Relaxed point defects in Ca3B2N4 (R-3m)

Each is one defect in a periodic cell, named by the atoms that it adds and removes. Nearby atoms may have rearranged, and its site needn't be the most stable one. Unless it was free, the lattice is the bulk crystal's, which may come from another functional.

One N vacancy (B18Ca27N35, net moment 1 μB), relaxed in r2SCAN:
80
Lattice="-5.0986 -8.8311 0 -5.0986 8.8311 0 0 -17.6621 -13.0412" pbc="T T T"
Ca -5.234 -17.667 -12.95
Ca -2.613 -13.127 -12.95
N -5.138 -22.456 -12.743
N -3.516 -19.646 -12.743
N -6.87 -19.583 -12.598
B -5.094 -23.482 -11.881
B -2.606 -19.172 -11.881
Ca -5.078 -14.73 -11.867
B -7.723 -19.091 -11.668
N -6.842 -9.903 -10.968
N -5.042 -6.786 -10.968
Ca -2.537 -16.198 -10.887
Ca -5.095 -20.608 -10.823
Ca -7.555 -16.059 -10.81
N -6.893 -13.682 -10.788
Ca -5.166 -11.921 -10.81
N -5.02 -16.736 -10.732
N -3.312 -13.777 -10.732
Ca -4.986 -8.896 -10.026
B -5.064 -17.709 -9.83
B -2.491 -13.253 -9.83
B -7.701 -13.216 -9.84
N -5.069 -18.733 -8.962
N -1.607 -12.737 -8.962
N -8.553 -12.724 -8.94
Ca -2.483 -10.341 -8.759
Ca -7.613 -10.29 -8.704
Ca -5.093 -5.924 -8.704
N -5.014 -10.758 -8.521
N -3.387 -7.941 -8.521
N -6.652 -7.934 -8.428
B -5.059 -11.722 -7.587
B -7.544 -7.419 -7.562
B -2.575 -7.42 -7.587
Ca -5.089 -2.949 -7.479
N -5.106 -12.625 -6.611
N -8.384 -6.934 -6.646
N -1.817 -6.927 -6.611
Ca -5.094 -17.663 -6.538
Ca -2.547 -13.25 -6.538
N -8.391 -10.739 -6.458
N -1.816 -10.726 -6.477
Ca -5.056 -8.856 -6.544
N -5.092 -5.026 -6.458
Ca -2.554 -4.413 -6.516
Ca -5.098 -14.719 -5.56
B -7.585 -10.268 -5.512
B -2.604 -10.271 -5.504
B -5.097 -5.959 -5.512
N -6.727 -9.769 -4.615
N -3.453 -9.781 -4.589
N -5.1 -6.952 -4.615
Ca -7.647 -7.36 -4.372
Ca -5.112 -11.771 -4.336
Ca -2.559 -7.349 -4.336
N -8.55 -4.938 -4.102
N -1.656 -4.931 -4.074
N -5.097 1.042 -4.102
B -7.733 -4.416 -3.174
B -2.531 -4.426 -3.187
B -5.141 0.074 -3.174
Ca -5.12 -8.819 -3.143
N -3.358 -3.949 -2.257
Ca -5.15 -5.863 -2.153
N -6.974 -3.925 -2.196
Ca -2.596 -1.44 -2.153
N -5.187 -0.829 -2.196
N -5.145 -10.89 -2.082
N -6.92 -7.779 -2.114
N -3.339 -7.762 -2.082
Ca -7.714 -1.434 -2.134
Ca -5.085 2.936 -2.147
Ca -5.161 -2.908 -1.153
B -2.626 1.516 -1.162
B -7.624 1.536 -1.139
B -5.142 5.835 -1.139
N -6.753 2.038 -0.255
N -3.482 2.01 -0.263
N -5.142 4.829 -0.255
Ca -2.569 -4.404 -0.013
